Relaxed structures: CsGaCl3

Films of CsGaCl3 with (010) faces were cut to different thicknesses. Each has the bulk's composition, and bare surfaces. Indices refer to the conventional cell of the ordered crystal (P-1). The in-plane lattice was held at the bulk's, and all atoms relaxed.

The (010) surface of CsGaCl3 (P-1), 6.6 Å film, relaxed in PBEsol:
10
Lattice="8.3319 0.0124 0 -0.6593 6.1564 0 0 0 18.1842" pbc="T T F"
Cl 2.18 4.273 6.698
Cs 5.595 4.664 7.365
Cl 0.572 0.756 7.464
Ga 1.408 5.503 8.359
Cl 5.188 1.586 8.616
Cl -0.065 4.234 9.568
Ga 3.714 0.317 9.826
Cl 4.55 5.064 10.72
Cs 7.859 1.168 10.819
Cl 2.942 1.547 11.486

The (010) surface of CsGaCl3 (P-1), 13.3 Å film, relaxed in PBEsol:
20
Lattice="8.3319 0.0124 0 -0.6593 6.1564 0 0 0 24.8136" pbc="T T F"
Cl 2.217 4.336 6.613
Cs 5.637 4.563 7.326
Cl 0.513 0.721 7.472
Ga 1.361 5.466 8.31
Cl 5.236 1.504 8.713
Cl -0.013 4.087 9.468
Ga 3.7 0.222 9.775
Cl 4.47 4.83 10.599
Cs 7.84 1.017 11.073
Cl 3.022 1.28 11.623
Cl -0.449 4.192 13.191
Cs 3.064 4.467 13.741
Cl 6.435 0.654 14.214
Ga 7.205 5.262 15.039
Cl 2.585 1.384 15.345
Cl 5.668 3.979 16.1
Ga 1.211 0.006 16.504
Cl 2.059 4.751 17.341
Cs 5.267 0.921 17.487
Cl 0.355 1.136 18.2

The (010) surface of CsGaCl3 (P-1), 19.9 Å film, relaxed in PBEsol:
30
Lattice="8.3319 0.0124 0 -0.6593 6.1564 0 0 0 31.4431" pbc="T T F"
Cl 2.191 4.364 6.593
Cs 5.609 4.57 7.313
Cl 0.481 0.733 7.475
Ga 1.331 5.474 8.301
Cl 5.204 1.513 8.719
Cl -0.039 4.082 9.446
Ga 3.671 0.219 9.771
Cl 4.447 4.821 10.576
Cs 7.808 1.016 11.077
Cl 2.998 1.255 11.635
Cl -0.431 4.201 13.147
Cs 3.09 4.374 13.718
Cl 6.37 0.593 14.219
Ga 7.152 5.215 15.004
Cl 2.641 1.294 15.407
Cl 5.713 3.841 16.037
Ga 0.542 6.076 16.44
Cl 1.984 4.542 17.224
Cs 5.264 0.761 17.725
Cl 0.453 0.922 18.296
Cl 5.356 3.881 19.808
Cs 0.546 4.12 20.366
Cl 3.907 0.315 20.868
Ga 4.683 4.916 21.672
Cl 0.061 1.041 21.997
Cl 3.15 3.622 22.724
Ga 6.364 5.817 23.142
Cl -0.459 4.389 23.968
Cs 2.745 0.565 24.13
Cl 6.163 0.772 24.85
